Relaxed crystal structures

Lu2GeI2 (R-3m), relaxed in r2SCAN:
{"group": "R-3m", "cell": {"a": 4.15, "c": 32.201}, "sites": [["Lu", "6c", 0, 0, 0.3797], ["Ge", "3a", 0, 0, 0], ["I", "6c", 0, 0, 0.2255]]}

Lu2Te3 (Fddd), relaxed in r2SCAN:
{"group": "Fddd", "origin": 2, "cell": {"a": 8.584, "b": 12.103, "c": 25.646}, "sites": [["Lu", "16g", 0.125, 0.125, 0.0423], ["Lu", "16g", 0.125, 0.125, 0.3756], ["Te", "16e", 0.3753, 0.125, 0.125], ["Te", "32h", 0.1226, 0.3742, 0.2076]]}

Lu2S3 (R-3c), relaxed in r2SCAN:
{"group": "R-3c", "cell": {"a": 6.715, "c": 18.195}, "sites": [["Lu", "12c", 0, 0, 0.1512], ["S", "18e", 0.3045, 0, 0.25]]}

Lu2S3 (R-3c), relaxed in PBE0:
{"group": "R-3c", "cell": {"a": 6.751, "c": 18.192}, "sites": [["Lu", "12c", 0, 0, 0.1505], ["S", "18e", 0.3028, 0, 0.25]]}

Lu2SiI2 (R-3m), relaxed in r2SCAN:
{"group": "R-3m", "cell": {"a": 4.134, "c": 32.205}, "sites": [["Lu", "6c", 0, 0, 0.3796], ["Si", "3a", 0, 0, 0], ["I", "6c", 0, 0, 0.2255]]}

Lu2Se3 (Fddd), relaxed in r2SCAN:
{"group": "Fddd", "origin": 2, "cell": {"a": 8.025, "b": 11.265, "c": 23.933}, "sites": [["Lu", "16g", 0.125, 0.125, 0.0413], ["Lu", "16g", 0.125, 0.125, 0.3775], ["Se", "16e", 0.3685, 0.125, 0.125], ["Se", "32h", 0.1181, 0.3722, 0.2063]]}

Lu2O2Se (P-3m1), relaxed in r2SCAN:
{"group": "P-3m1", "cell": {"a": 3.742, "c": 6.68}, "sites": [["Lu", "2d", "1/3", "2/3", 0.2915], ["O", "2d", "1/3", "2/3", 0.6257], ["Se", "1a", 0, 0, 0]]}

Lu2O2S (P-3m1), relaxed in r2SCAN:
{"group": "P-3m1", "cell": {"a": 3.699, "c": 6.479}, "sites": [["Lu", "2d", "1/3", "2/3", 0.283], ["O", "2d", "1/3", "2/3", 0.6294], ["S", "1a", 0, 0, 0]]}

Lu3AlO6 (R-3), relaxed in r2SCAN:
{"group": "R-3", "cell": {"a": 9.06, "c": 10.428}, "sites": [["Lu", "18f", 0.0418, 0.2679, 0.2034], ["Al", "3a", 0, 0, 0], ["Al", "3b", 0, 0, 0.5], ["O", "18f", 0.0274, 0.1818, 0.8888], ["O", "18f", 0.0272, 0.1975, 0.4028]]}
